Relaxed point defects in Ga7AlP8 (F-43m)

Each is one defect in a periodic cell, named by the atoms that it adds and removes. Nearby atoms may have rearranged, and its site needn't be the most stable one. Unless it was free, the lattice is the bulk crystal's, which may come from another functional.

Nb in place of one Al atom (Al3Ga28NbP32, charge +2), loosely relaxed in r2SCAN:
64
Lattice="0 10.912 0 -10.912 0 0 0 0 10.912" pbc="T T T"
Al -0.007 5.457 0.006
Al -5.451 10.901 0.006
P -6.821 1.361 1.349
P -9.546 4.086 1.348
P -4.086 4.086 1.34
P -6.821 6.821 1.342
P -1.356 1.361 1.355
P -1.371 6.833 1.37
P -4.075 9.537 1.369
P -9.546 9.552 1.354
Ga -8.187 0.007 2.708
Ga -2.713 0 2.712
Ga -10.901 2.721 2.707
Ga -5.408 2.687 2.679
Ga -2.689 5.406 2.688
Ga -8.223 5.5 2.679
Ga -10.907 8.195 2.713
Ga -5.504 8.222 2.689
P -6.857 4.052 4.023
P -9.557 1.351 4.078
P -4.084 1.35 4.083
P -1.34 4.086 4.085
P -9.559 6.823 4.084
P -4.112 6.796 4.112
P -1.37 9.537 4.076
P -6.823 9.568 4.087
Ga -5.45 0.004 5.449
Ga -2.68 2.687 5.407
Ga -10.905 5.457 5.45
Ga -8.222 8.228 5.407
Ga -8.226 2.683 5.486
Nb -5.502 5.406 5.498
Ga -2.69 8.221 5.504
Al -0.006 10.901 5.45
P -6.814 1.354 6.814
P -1.35 1.361 6.82
P -9.555 4.094 6.815
P -1.341 6.821 6.82
P -9.546 9.558 6.822
P -4.087 9.569 6.821
P -4.025 4.054 6.855
P -6.856 6.884 6.856
Ga -8.183 0.006 8.183
Ga -2.708 0.007 8.186
Ga -10.902 2.722 8.183
Ga -5.486 2.683 8.226
Ga -8.227 5.423 8.227
Ga -2.679 5.5 8.222
Ga -10.901 8.199 8.185
Ga -5.407 8.229 8.222
P -9.544 1.363 9.543
P -1.349 4.085 9.545
P -6.822 9.558 9.545
P -1.355 9.552 9.546
P -4.079 1.352 9.556
P -6.815 4.094 9.555
P -9.557 6.831 9.557
P -4.085 6.823 9.558
Ga -10.904 0.004 10.903
Ga -8.184 2.722 10.901
Ga -2.708 2.722 10.9
Ga -5.45 5.457 10.905
Ga -8.185 8.199 10.901
Ga -2.713 8.195 10.905

Nb in place of one Al atom (Al3Ga28NbP32, atomic moments summing to 1.6 μB), loosely relaxed in r2SCAN:
64
Lattice="0 10.912 0 -10.912 0 0 0 0 10.912" pbc="T T T"
Al -0.004 5.458 0.002
Al -5.451 10.904 0.002
P -6.824 1.351 1.344
P -9.557 4.085 1.344
P -1.359 1.363 1.358
P -4.084 4.09 1.356
P -6.817 6.823 1.357
P -1.353 6.83 1.353
P -9.545 9.549 1.358
P -4.077 9.555 1.352
Ga -8.182 0.001 2.721
Ga -2.721 0.002 2.72
Ga -10.907 2.726 2.721
Ga -5.447 2.702 2.697
Ga -8.206 5.461 2.698
Ga -2.703 5.457 2.703
Ga -10.906 8.187 2.72
Ga -5.451 8.205 2.703
P -6.876 4.032 4.026
P -4.045 6.863 4.045
P -9.563 1.345 4.083
P -4.087 1.358 4.086
P -1.356 4.09 4.083
P -9.55 6.821 4.087
P -6.818 9.552 4.084
P -1.353 9.555 4.077
Ga -8.211 2.698 5.449
Ga -2.697 2.702 5.446
Ga -8.206 8.211 5.446
Ga -5.452 -0.001 5.451
Nb -5.472 5.438 5.471
Ga -10.909 5.456 5.451
Ga -2.703 8.206 5.45
Al -0.003 10.904 5.45
P -6.817 1.362 6.816
P -1.345 1.351 6.823
P -9.547 4.091 6.817
P -1.357 6.823 6.816
P -9.557 9.563 6.824
P -4.085 9.552 6.817
P -4.026 4.032 6.875
P -6.877 6.883 6.877
Ga -8.18 0.007 8.179
Ga -2.722 0.001 8.181
Ga -10.902 2.727 8.18
Ga -5.45 2.698 8.21
Ga -8.211 5.458 8.21
Ga -2.698 5.461 8.205
Ga -10.908 8.185 8.18
Ga -5.446 8.211 8.205
P -9.546 1.362 9.546
P -6.817 4.091 9.547
P -4.087 6.821 9.549
P -1.359 9.549 9.544
P -4.083 1.346 9.562
P -1.345 4.084 9.556
P -9.562 6.826 9.562
P -6.824 9.563 9.556
Ga -10.908 0 10.907
Ga -8.181 2.727 10.901
Ga -2.722 2.726 10.907
Ga -5.451 5.456 10.909
Ga -8.181 8.186 10.907
Ga -2.721 8.187 10.905

Nb in place of one Al atom (Al3Ga28NbP32, charge -2), loosely relaxed in r2SCAN:
64
Lattice="0 10.912 0 -10.912 0 0 0 0 10.912" pbc="T T T"
Ga -5.457 5.451 0.008
P -6.815 1.348 1.339
P -9.559 4.094 1.34
P -1.34 6.828 1.338
P -4.08 9.569 1.339
P -1.362 1.365 1.361
P -4.094 4.08 1.37
P -6.825 6.816 1.371
P -9.543 9.545 1.361
Ga -2.731 0.006 2.731
Ga -10.91 2.736 2.725
Ga -5.486 2.708 2.743
Ga -8.197 5.423 2.743
Ga -2.701 5.46 2.701
Ga -10.902 8.176 2.731
Ga -5.446 8.208 2.703
Ga -8.173 10.91 2.725
P -4.018 6.888 4.017
P -9.551 1.357 4.073
P -4.094 1.351 4.093
P -6.828 4.079 4.093
P -1.37 4.08 4.093
P -9.557 6.814 4.094
P -6.828 9.54 4.092
P -1.339 9.568 4.08
Al -10.901 0.008 5.447
Ga -8.189 2.719 5.435
Nb -5.423 5.487 5.423
Ga -2.704 8.207 5.445
Ga -2.742 2.708 5.485
Ga -0.009 5.45 5.456
Ga -8.199 8.167 5.485
Ga -5.456 10.899 5.456
P -1.339 1.348 6.815
P -6.819 1.358 6.817
P -9.549 4.089 6.818
P -4.092 4.078 6.827
P -6.831 6.816 6.828
P -1.369 6.817 6.824
P -4.092 9.54 6.827
P -9.561 9.569 6.814
Ga -8.181 0.002 8.18
Ga -10.907 2.727 8.181
Ga -5.436 2.719 8.187
Ga -2.742 5.424 8.194
Ga -8.189 5.472 8.188
Ga -10.91 8.182 8.172
Ga -5.486 8.167 8.196
Ga -2.726 10.911 8.173
P -9.546 1.362 9.545
P -6.819 4.089 9.548
P -1.362 9.545 9.543
P -4.074 1.359 9.552
P -1.341 4.095 9.558
P -9.55 6.835 9.551
P -4.095 6.814 9.554
P -6.815 9.568 9.559
Al -5.448 0.008 10.899
Ga -8.182 2.727 10.906
Ga -2.725 2.737 10.91
Al -10.9 5.46 10.899
Ga -8.171 8.181 10.91
Ga -2.733 8.176 10.9
Ga -10.909 10.91 10.908

Nb in place of one Al atom (Al3Ga28NbP32, charge -4), loosely relaxed in r2SCAN:
64
Lattice="0 10.912 0 -10.912 0 0 0 0 10.912" pbc="T T T"
Ga -2.73 2.706 0.005
Ga -5.466 5.44 0
Ga -2.767 8.142 0.05
Ga -8.202 8.178 0.005
Ga -0.019 10.892 0.016
P -6.83 1.34 1.341
P -4.117 4.031 1.349
P -9.568 4.078 1.341
P -6.876 6.791 1.347
P -1.39 1.329 1.39
P -1.363 6.754 1.363
P -9.58 9.519 1.388
P -4.155 9.544 1.363
Ga -0.007 2.707 2.729
Ga -2.749 5.315 2.749
Ga -5.596 8.16 2.75
Ga -8.201 10.9 2.728
Ga -5.528 2.726 2.776
Ga -8.18 5.38 2.775
Ga -0.049 8.144 2.766
Ga -2.765 10.857 2.765
P -3.74 7.17 3.739
P -9.525 1.382 4.071
P -4.101 1.353 4.102
P -1.349 4.031 4.117
P -9.555 6.805 4.101
P -6.878 9.56 4.12
P -6.704 4.203 4.171
P -1.363 9.545 4.155
Nb -5.124 5.789 5.115
Al -10.883 0.023 5.446
Ga -8.125 2.782 5.4
Ga -2.776 2.727 5.529
Ga -0.001 5.441 5.467
Ga -8.182 8.13 5.528
Ga -5.466 10.907 5.468
Ga -2.749 8.161 5.595
P -4.173 4.207 6.7
P -6.702 6.736 6.702
P -1.34 1.338 6.828
P -6.82 1.378 6.821
P -9.53 4.087 6.821
P -9.569 9.567 6.828
P -1.349 6.79 6.877
P -4.118 9.561 6.879
Ga -5.4 2.784 8.123
Ga -8.125 5.507 8.123
Ga -8.185 0.005 8.184
Ga -10.903 2.723 8.184
Ga -2.775 5.377 8.179
Ga -5.53 8.132 8.18
Ga -0.006 8.178 8.202
Ga -2.729 10.903 8.202
P -4.075 1.381 9.526
P -6.82 4.087 9.528
P -9.526 6.833 9.526
P -9.561 1.347 9.56
P -1.339 4.079 9.57
P -4.102 6.804 9.552
P -1.391 9.517 9.579
P -6.829 9.568 9.569
Al -5.448 0.023 10.886
Ga -8.184 2.723 10.901
Al -10.884 5.461 10.886

Nb in place of one Al atom (Al3Ga28NbP32, charge -3, atomic moments summing to 0.8 μB), loosely relaxed in r2SCAN:
64
Lattice="0 10.912 0 -10.912 0 0 0 0 10.912" pbc="T T T"
Ga -2.744 2.71 0.014
Ga -8.194 8.177 0.004
Ga -2.758 8.153 0.028
Ga -0.016 10.892 0.015
P -6.828 1.339 1.337
P -9.558 4.083 1.341
P -1.349 6.783 1.349
P -1.383 1.342 1.384
P -4.121 4.042 1.362
P -6.858 6.798 1.352
P -9.568 9.521 1.386
P -4.129 9.55 1.359
Ga -0.002 2.715 2.728
Ga -2.727 5.357 2.704
Ga -5.555 8.17 2.735
Ga -8.194 10.904 2.725
Ga -5.541 2.729 2.776
Ga -8.162 5.389 2.764
Ga -0.028 8.147 2.762
Ga -2.759 10.882 2.755
P -3.774 7.117 3.796
P -9.537 1.369 4.074
P -4.104 1.358 4.106
P -1.361 4.055 4.099
P -9.533 6.8 4.105
P -6.856 9.557 4.106
P -1.346 9.565 4.123
P -6.746 4.179 4.18
Nb -5.141 5.728 5.189
Al -10.892 0.021 5.449
Ga -8.152 2.765 5.411
Ga -5.469 -0.001 5.47
Ga -2.757 2.731 5.496
Ga -0.002 5.446 5.459
Ga -8.163 8.147 5.506
Ga -2.716 8.209 5.547
P -6.755 6.735 6.731
P -1.362 1.341 6.824
P -6.826 1.383 6.824
P -9.541 4.082 6.825
P -4.142 4.138 6.766
P -9.557 9.561 6.824
P -1.359 6.808 6.851
P -4.118 9.544 6.863
Ga -8.156 5.497 8.143
Ga -8.182 0.003 8.184
Ga -5.412 2.748 8.159
Ga -0.012 2.723 8.184
Ga -2.757 5.411 8.177
Ga -5.536 8.132 8.178
Ga -0.004 8.176 8.194
Ga -2.745 10.893 8.198
P -6.827 4.085 9.522
P -9.54 6.832 9.542
P -9.56 1.35 9.556
P -4.075 1.356 9.551
P -1.363 4.085 9.567
P -4.104 6.802 9.553
P -1.384 9.524 9.566
P -6.826 9.564 9.569
Al -5.449 0.007 10.898
Ga -8.182 2.723 10.899
Ga -5.471 5.437 10.907
Al -10.896 5.459 10.889

Nb in place of one Al atom (Al3Ga28NbP32, charge -1, atomic moments summing to 2 μB), loosely relaxed in r2SCAN:
64
Lattice="0 10.912 0 -10.912 0 0 0 0 10.912" pbc="T T T"
Ga -2.731 2.72 0
Ga -8.188 8.176 0
P -1.34 6.824 1.339
P -4.084 9.569 1.338
P -6.823 1.35 1.354
P -1.363 1.362 1.363
P -9.557 4.085 1.354
P -4.092 4.085 1.364
P -6.821 6.817 1.364
P -9.546 9.545 1.363
Ga -2.727 0 2.726
Ga -5.474 2.723 2.728
Ga 0 2.721 2.73
Ga -8.184 5.435 2.728
Ga -2.69 5.45 2.69
Ga -10.908 8.181 2.727
Ga -5.458 8.22 2.69
Ga -8.187 10.908 2.731
P -3.949 6.96 3.947
P -9.562 1.346 4.082
P -4.09 1.361 4.091
P -6.856 4.052 4.094
P -1.365 4.085 4.092
P -9.547 6.817 4.091
P -6.823 9.544 4.092
P -1.339 9.569 4.083
Ga -8.199 2.708 5.447
Nb -5.373 5.537 5.372
Al -10.906 0.002 5.451
Ga -5.456 -0.001 5.455
Ga -2.729 2.723 5.475
Ga -10.909 5.452 5.455
Ga -8.185 8.179 5.475
Ga -2.691 8.22 5.456
P -1.354 1.349 6.822
P -6.823 1.362 6.822
P -9.546 4.084 6.822
P -1.365 6.817 6.82
P -4.091 9.543 6.823
P -9.559 9.554 6.822
P -4.096 4.052 6.856
P -6.857 6.812 6.858
Ga -5.449 2.708 8.199
Ga 0.001 2.726 8.182
Ga -2.728 5.434 8.183
Ga -8.201 5.459 8.2
Ga -5.475 8.179 8.185
Ga 0.001 8.176 8.186
Ga -8.182 10.908 8.181
Ga -2.732 10.909 8.187
P -9.55 1.358 9.548
P -6.823 4.085 9.544
P -4.09 6.817 9.546
P -1.365 9.543 9.543
P -4.085 1.345 9.563
P -1.355 4.086 9.559
P -9.564 6.824 9.564
P -6.823 9.553 9.559
Al -5.452 0.001 10.907
Ga -8.182 2.726 10.909
Al -10.907 5.456 10.908
Ga -5.455 5.452 10.907
Ga -2.727 8.181 10.907
Ga -0.001 10.906 10.91

Nb in place of one Al atom (Al3Ga28NbP32, charge +1, atomic moments summing to 0.8 μB), loosely relaxed in r2SCAN:
64
Lattice="0 10.912 0 -10.912 0 0 0 0 10.912" pbc="T T T"
Al -0.002 5.461 0
Al -5.441 10.902 0
P -6.817 1.355 1.336
P -1.346 1.364 1.35
P -9.547 4.086 1.336
P -4.078 4.087 1.339
P -6.814 6.827 1.339
P -1.356 6.833 1.355
P -4.069 9.547 1.355
P -9.539 9.557 1.35
Ga -8.175 0.008 2.709
Ga -2.708 0.003 2.707
Ga -10.896 2.727 2.709
Ga -5.419 2.69 2.676
Ga -2.69 5.431 2.689
Ga -8.215 5.488 2.674
Ga -10.9 8.194 2.707
Ga -5.472 8.216 2.689
P -6.847 4.061 3.99
P -4.082 6.821 4.042
P -9.541 1.362 4.077
P -4.078 1.354 4.078
P -1.344 4.087 4.081
P -9.55 6.826 4.08
P -1.361 9.542 4.071
P -6.814 9.562 4.081
Ga -5.444 0.004 5.444
Ga -2.691 2.7 5.42
Ga -10.902 5.458 5.444
Ga -8.205 8.217 5.418
Al -10.908 10.907 5.44
Ga -8.196 2.71 5.461
Nb -5.481 5.427 5.485
Ga -2.703 8.203 5.467
P -6.806 1.364 6.808
P -1.345 1.362 6.813
P -9.542 4.097 6.81
P -1.346 6.824 6.81
P -9.542 9.56 6.814
P -4.082 9.559 6.811
P -4.031 4.043 6.878
P -6.866 6.875 6.88
Ga -8.172 0.008 8.172
Ga -2.712 0.006 8.173
Ga -10.897 2.73 8.173
Ga -5.462 2.687 8.221
Ga -8.22 5.444 8.222
Ga -2.683 5.483 8.21
Ga -10.898 8.192 8.173
Ga -5.423 8.224 8.212
P -9.538 1.365 9.531
P -6.811 4.093 9.546
P -1.341 4.087 9.546
P -4.077 6.828 9.55
P -6.817 9.566 9.547
P -1.348 9.555 9.532
P -4.073 1.346 9.557
P -9.559 6.831 9.559
Ga -10.897 0.005 10.895
Ga -8.177 2.725 10.892
Ga -2.707 2.723 10.897
Ga -5.444 5.46 10.9
Ga -8.179 8.197 10.897
Ga -2.705 8.198 10.898

Nb in place of one Al atom (Al3Ga28NbP32, charge +2), relaxed in HSE06:
64
Lattice="0 10.912 0 -10.912 0 0 0 0 10.912" pbc="T T T"
Al -0.005 5.457 0.004
Al -5.451 10.903 0.004
P -4.086 4.092 1.343
P -6.816 6.822 1.342
P -6.823 1.36 1.351
P -1.358 1.361 1.357
P -9.548 4.085 1.351
P -1.369 6.828 1.368
P -4.08 9.539 1.368
P -9.547 9.551 1.357
Ga -8.187 0.005 2.713
Ga -10.904 2.721 2.713
Ga -5.402 2.684 2.675
Ga -2.694 5.41 2.694
Ga -8.224 5.506 2.675
Ga -10.91 8.192 2.715
Ga -5.499 8.215 2.693
Ga -2.716 10.91 2.715
P -6.842 4.066 4.026
P -4.086 1.349 4.085
P -9.553 1.355 4.083
P -1.343 4.092 4.085
P -9.559 6.822 4.085
P -4.124 6.784 4.125
P -1.369 9.539 4.079
P -6.816 9.566 4.085
Ga -2.676 2.684 5.401
Ga -8.224 8.232 5.4
Ga -5.452 0.004 5.451
Ga -8.219 2.689 5.484
Nb -5.504 5.404 5.502
Ga -10.905 5.456 5.451
Ga -2.693 8.215 5.499
Al -0.005 10.903 5.45
P -6.815 1.357 6.815
P -1.352 1.36 6.822
P -9.551 4.093 6.815
P -4.027 4.067 6.841
P -1.342 6.823 6.816
P -6.841 6.882 6.841
P -9.548 9.556 6.822
P -4.085 9.566 6.816
Ga -8.185 0.005 8.184
Ga -2.714 0.005 8.187
Ga -10.903 2.723 8.184
Ga -5.484 2.689 8.218
Ga -8.219 5.424 8.218
Ga -2.675 5.506 8.223
Ga -10.904 8.194 8.187
Ga -5.401 8.232 8.223
P -9.545 1.363 9.544
P -1.352 4.085 9.547
P -6.823 9.556 9.547
P -1.357 9.551 9.547
P -4.084 1.356 9.552
P -6.815 4.093 9.551
P -9.553 6.825 9.552
P -4.086 6.821 9.559
Ga -10.906 0.002 10.906
Ga -8.185 2.723 10.902
Ga -2.714 2.721 10.903
Ga -5.452 5.456 10.905
Ga -8.187 8.194 10.903
Ga -2.716 8.192 10.909

Nb in place of one Al atom (Al3Ga28NbP32, charge +1, atomic moments summing to 0.8 μB), relaxed in HSE06:
64
Lattice="0 10.912 0 -10.912 0 0 0 0 10.912" pbc="T T T"
P -6.816 1.356 1.34
P -9.549 4.088 1.339
P -4.076 4.094 1.338
P -6.81 6.829 1.338
P -1.35 1.364 1.355
P -1.354 6.83 1.354
P -4.073 9.55 1.354
P -9.54 9.555 1.354
Ga -8.176 0.005 2.715
Ga -2.714 0.002 2.714
Ga -10.899 2.728 2.715
Ga -5.418 2.698 2.673
Ga -2.697 5.44 2.693
Ga -8.207 5.486 2.672
Ga -10.902 8.19 2.713
Ga -5.465 8.208 2.693
P -6.834 4.071 3.996
P -9.541 1.364 4.082
P -4.083 1.36 4.079
P -1.346 4.097 4.079
P -9.544 6.82 4.079
P -4.091 6.813 4.053
P -1.359 9.544 4.076
P -6.807 9.559 4.079
Ga -5.446 0.005 5.445
Ga -2.692 2.707 5.414
Ga -10.9 5.458 5.445
Ga -8.197 8.212 5.414
Al -10.907 10.908 5.443
Ga -8.191 2.714 5.463
Nb -5.48 5.425 5.482
Ga -2.706 8.198 5.465
P -6.806 1.366 6.81
P -1.349 1.364 6.811
P -9.538 4.099 6.81
P -1.347 6.822 6.807
P -9.54 9.554 6.811
P -4.082 9.557 6.807
P -4.038 4.055 6.867
P -6.851 6.865 6.868
Ga -8.174 0.006 8.173
Ga -2.715 0.004 8.174
Ga -10.898 2.73 8.173
Ga -5.459 2.694 8.215
Ga -8.211 5.446 8.216
Ga -2.684 5.482 8.205
Ga -10.901 8.189 8.174
Ga -5.422 8.22 8.205
P -9.541 1.363 9.533
P -6.812 4.092 9.545
P -1.342 4.089 9.546
P -4.077 6.826 9.546
P -6.815 9.562 9.545
P -1.351 9.554 9.534
P -4.078 1.348 9.554
P -9.556 6.827 9.555
Ga -10.901 0.003 10.9
Ga -8.179 2.725 10.895
Ga -2.71 2.723 10.899
Ga -5.445 5.459 10.898
Al -0.001 5.461 10.911
Ga -8.181 8.194 10.899
Ga -2.71 8.194 10.901
Al -5.443 10.903 10.911

Nb in place of one Al atom (Al3Ga28NbP32, atomic moments summing to 1.5 μB), loosely relaxed in HSE06:
64
Lattice="0 10.912 0 -10.912 0 0 0 0 10.912" pbc="T T T"
Al -0.003 5.455 0.003
Al -5.452 10.906 0.003
P -6.816 1.356 1.351
P -1.361 1.363 1.36
P -9.552 4.092 1.35
P -4.085 4.093 1.357
P -6.816 6.824 1.356
P -1.356 6.821 1.355
P -9.544 9.546 1.361
P -4.086 9.553 1.355
Ga -8.18 0.003 2.725
Ga -2.725 -0.001 2.724
Ga -10.906 2.728 2.724
Ga -5.448 2.715 2.707
Ga -8.193 5.46 2.707
Ga -2.713 5.459 2.713
Ga -10.909 8.183 2.724
Ga -5.448 8.195 2.712
P -6.862 4.047 4.042
P -9.559 1.35 4.09
P -4.089 1.362 4.088
P -1.357 4.092 4.085
P -9.544 6.82 4.088
P -4.059 6.849 4.059
P -6.816 9.55 4.085
P -1.355 9.553 4.085
Ga -8.201 2.707 5.449
Ga -2.708 2.714 5.448
Ga -8.194 8.201 5.449
Ga -2.712 8.195 5.448
Ga -5.451 -0.001 5.451
Nb -5.471 5.437 5.469
Ga -10.908 5.457 5.451
Al -0.004 10.906 5.45
P -6.817 1.362 6.816
P -1.35 1.355 6.815
P -9.545 4.092 6.816
P -1.357 6.824 6.816
P -4.085 9.55 6.815
P -9.554 9.56 6.815
P -4.044 4.047 6.86
P -6.86 6.864 6.859
Ga -8.179 0.002 8.178
Ga -2.725 0.003 8.179
Ga -10.906 2.73 8.178
Ga -5.45 2.707 8.2
Ga -8.201 5.459 8.2
Ga -2.707 5.459 8.193
Ga -10.904 8.184 8.18
Ga -5.45 8.201 8.193
P -9.543 1.365 9.542
P -6.816 4.092 9.544
P -4.088 6.82 9.544
P -1.362 9.546 9.543
P -4.091 1.35 9.558
P -1.351 4.092 9.552
P -9.56 6.816 9.559
P -6.815 9.559 9.554
Ga -10.907 -0.001 10.906
Ga -8.178 2.729 10.905
Ga -2.724 2.728 10.905
Ga -5.452 5.457 10.907
Ga -8.181 8.183 10.904
Ga -2.725 8.183 10.908

Nb in place of one Al atom (Al3Ga28NbP32, charge -1, atomic moments summing to 2 μB), relaxed in HSE06:
64
Lattice="0 10.912 0 -10.912 0 0 0 0 10.912" pbc="T T T"
Ga -8.179 2.728 0
Ga -10.91 10.909 0
P -1.34 6.823 1.34
P -4.085 9.569 1.34
P -6.819 1.348 1.354
P -1.366 1.361 1.364
P -9.56 4.089 1.352
P -4.094 4.085 1.367
P -6.824 6.814 1.367
P -9.547 9.541 1.366
Ga -2.732 0.003 2.732
Ga -5.482 2.73 2.733
Ga 0.001 2.722 2.732
Ga -8.179 5.425 2.732
Ga -2.695 5.453 2.694
Ga -10.907 8.176 2.733
Ga -5.455 8.213 2.693
Ga -8.187 10.909 2.733
P -3.954 6.955 3.954
P -9.562 1.347 4.092
P -4.095 1.37 4.093
P -6.845 4.063 4.106
P -1.368 4.085 4.092
P -9.538 6.813 4.093
P -6.823 9.54 4.092
P -1.341 9.568 4.085
Ga -8.19 2.718 5.447
Nb -5.364 5.544 5.365
Al -10.909 -0.001 5.452
Ga -2.733 2.729 5.48
Ga -10.91 5.452 5.453
Ga -8.179 8.175 5.48
Ga -2.694 8.213 5.456
Ga -5.456 10.91 5.454
P -1.355 1.349 6.819
P -6.819 1.364 6.82
P -9.544 4.089 6.82
P -4.105 4.062 6.845
P -6.846 6.803 6.845
P -1.367 6.812 6.823
P -4.095 9.54 6.821
P -9.559 9.554 6.819
Ga -10.911 2.728 8.178
Ga -5.447 2.718 8.19
Ga -2.734 5.426 8.179
Ga -8.19 5.462 8.19
Ga -5.482 8.174 8.179
Ga -0.001 8.175 8.185
Ga -8.18 10.91 8.179
Ga -2.733 10.907 8.185
P -9.546 1.362 9.547
P -6.821 4.087 9.545
P -4.095 6.813 9.539
P -1.366 9.543 9.549
P -4.091 1.346 9.56
P -1.353 4.088 9.557
P -9.563 6.817 9.56
P -6.82 9.554 9.557
Al -5.451 -0.001 10.907
Ga -2.734 2.723 10.91
Al -10.91 5.457 10.907
Ga -5.456 5.452 10.91
Ga -8.186 8.175 10.91
Ga -2.733 8.175 10.906

Nb in place of one Al atom (Al3Ga28NbP32, charge -2), relaxed in HSE06:
64
Lattice="0 10.912 0 -10.912 0 0 0 0 10.912" pbc="T T T"
Ga -2.728 2.737 -0.001
Ga -5.455 5.453 0.004
Ga -8.171 8.179 -0.001
P -6.815 1.35 1.34
P -9.558 4.094 1.341
P -1.342 6.824 1.341
P -4.084 9.566 1.341
P -1.363 1.366 1.363
P -4.096 4.083 1.37
P -6.825 6.812 1.37
P -9.542 9.545 1.362
Ga -2.733 0.006 2.732
Ga -5.491 2.719 2.744
Ga 0.001 2.736 2.727
Ga -8.189 5.417 2.745
Ga -2.707 5.462 2.707
Ga -10.903 8.176 2.731
Ga -5.446 8.201 2.707
Ga -8.172 10.909 2.727
P -4.019 6.889 4.019
P -9.555 1.354 4.078
P -4.093 1.36 4.092
P -6.822 4.086 4.105
P -1.37 4.083 4.095
P -9.549 6.815 4.092
P -6.826 9.538 4.095
P -1.342 9.566 4.083
Ga -8.185 2.723 5.431
Nb -5.414 5.494 5.413
Ga -2.707 8.201 5.446
Al -10.904 0.005 5.45
Ga -2.744 2.718 5.49
Ga -0.004 5.453 5.454
Ga -8.19 8.164 5.49
Ga -5.455 10.903 5.454
P -1.341 1.349 6.814
P -6.817 1.361 6.816
P -9.547 4.091 6.817
P -4.105 4.086 6.82
P -6.822 6.803 6.82
P -1.369 6.812 6.824
P -4.095 9.539 6.825
P -9.559 9.567 6.814
Ga -8.179 0.003 8.179
Ga -10.905 2.729 8.179
Ga -5.432 2.723 8.184
Ga -2.744 5.417 8.187
Ga -8.185 5.477 8.184
Ga -5.491 8.164 8.188
Ga 0.001 8.179 8.172
Ga -2.729 10.91 8.172
P -9.547 1.361 9.546
P -6.817 4.091 9.546
P -4.093 6.815 9.547
P -1.363 9.545 9.542
P -4.079 1.355 9.554
P -1.342 4.094 9.558
P -9.553 6.83 9.554
P -6.814 9.566 9.558
Al -5.451 0.005 10.903
Ga -8.18 2.729 10.904
Al -10.903 5.457 10.903
Ga -2.733 8.176 10.901
Ga -10.911 10.91 10.91

Nb in place of one Al atom (Al3Ga28NbP32, charge -4), relaxed in HSE06:
64
Lattice="0 10.912 0 -10.912 0 0 0 0 10.912" pbc="T T T"
Ga -2.732 2.709 0.003
Ga -8.199 8.176 0.004
Ga -0.016 10.893 0.014
Ga -2.765 8.143 0.05
P -6.824 1.344 1.344
P -4.123 4.03 1.35
P -9.564 4.084 1.344
P -6.877 6.785 1.349
P -1.39 1.332 1.389
P -1.367 6.753 1.367
P -9.578 9.519 1.388
P -4.154 9.541 1.366
Ga -0.005 2.709 2.732
Ga -2.747 5.313 2.747
Ga -5.595 8.161 2.747
Ga -8.199 10.903 2.731
Ga -5.532 2.737 2.787
Ga -8.171 5.376 2.787
Ga -0.05 8.144 2.764
Ga -2.765 10.857 2.764
P -3.746 7.163 3.745
P -9.531 1.376 4.077
P -4.098 1.359 4.098
P -1.35 4.03 4.123
P -9.55 6.809 4.098
P -6.878 9.558 4.124
P -6.699 4.209 4.188
P -1.366 9.542 4.154
Nb -5.115 5.796 5.109
Al -10.89 0.017 5.447
Ga -8.125 2.783 5.394
Ga -2.788 2.737 5.533
Ga -10.91 5.444 5.464
Ga -8.171 8.12 5.531
Ga -5.463 10.911 5.464
Ga -2.746 8.162 5.594
P -4.19 4.211 6.697
P -6.698 6.719 6.698
P -1.343 1.343 6.822
P -6.819 1.381 6.819
P -9.527 4.089 6.819
P -9.565 9.564 6.822
P -1.35 6.786 6.878
P -4.122 9.558 6.878
Ga -5.394 2.783 8.123
Ga -8.125 5.513 8.124
Ga -8.182 0.004 8.181
Ga -10.904 2.726 8.182
Ga -2.787 5.375 8.17
Ga -5.532 8.121 8.171
Ga -0.004 8.176 8.198
Ga -2.732 10.905 8.198
P -4.081 1.375 9.532
P -6.819 4.088 9.526
P -9.532 6.829 9.532
P -4.098 6.809 9.548
P -9.558 1.35 9.557
P -1.343 4.085 9.565
P -1.391 9.518 9.576
P -6.824 9.565 9.565
Al -5.449 0.017 10.891
Ga -8.182 2.726 10.903
Ga -5.464 5.443 10.909
Al -10.891 5.46 10.891

Nb in place of one Al atom (Al3Ga28NbP32, charge -3, atomic moments summing to 0.9 μB), loosely relaxed in HSE06:
64
Lattice="0 10.912 0 -10.912 0 0 0 0 10.912" pbc="T T T"
Ga -2.741 2.71 0.006
Ga -8.194 8.177 0.002
Ga -2.75 8.159 0.037
Ga -0.017 10.896 0.01
P -6.821 1.346 1.346
P -9.556 4.086 1.346
P -1.384 1.342 1.382
P -4.123 4.037 1.361
P -6.86 6.792 1.353
P -1.352 6.774 1.353
P -9.569 9.525 1.382
P -4.137 9.549 1.359
Ga 0 2.712 2.729
Ga -2.725 5.353 2.706
Ga -5.557 8.176 2.731
Ga -8.194 10.906 2.727
Ga -2.752 10.872 2.75
Ga -5.541 2.74 2.793
Ga -8.162 5.391 2.776
Ga -0.034 8.152 2.754
P -3.776 7.117 3.793
P -9.531 1.373 4.083
P -4.091 1.357 4.099
P -1.357 4.052 4.103
P -9.541 6.809 4.102
P -6.861 9.555 4.113
P -1.349 9.557 4.131
P -6.742 4.193 4.199
Nb -5.133 5.739 5.177
Al -10.893 0.02 5.446
Ga -8.144 2.771 5.415
Ga -2.766 2.741 5.5
Ga -0.004 5.451 5.459
Ga -8.161 8.136 5.513
Ga -5.46 10.909 5.463
Ga -2.719 8.207 5.55
P -6.752 6.711 6.719
P -1.362 1.345 6.815
P -6.823 1.372 6.818
P -9.546 4.083 6.821
P -4.17 4.142 6.758
P -9.557 9.562 6.82
P -1.363 6.804 6.857
P -4.121 9.544 6.871
Ga -8.152 5.49 8.139
Ga -8.181 0.001 8.185
Ga -5.421 2.747 8.159
Ga -0.014 2.725 8.183
Ga -2.77 5.402 8.169
Ga -5.539 8.115 8.168
Ga -0.001 8.176 8.195
Ga -2.741 10.901 8.198
P -6.823 4.089 9.533
P -9.536 6.824 9.539
P -9.562 1.352 9.553
P -4.085 1.355 9.552
P -1.362 4.092 9.564
P -4.09 6.812 9.553
P -1.384 9.524 9.563
P -6.82 9.556 9.562
Al -5.456 0.006 10.899
Ga -8.183 2.722 10.902
Ga -5.461 5.444 10.908
Al -10.895 5.459 10.891
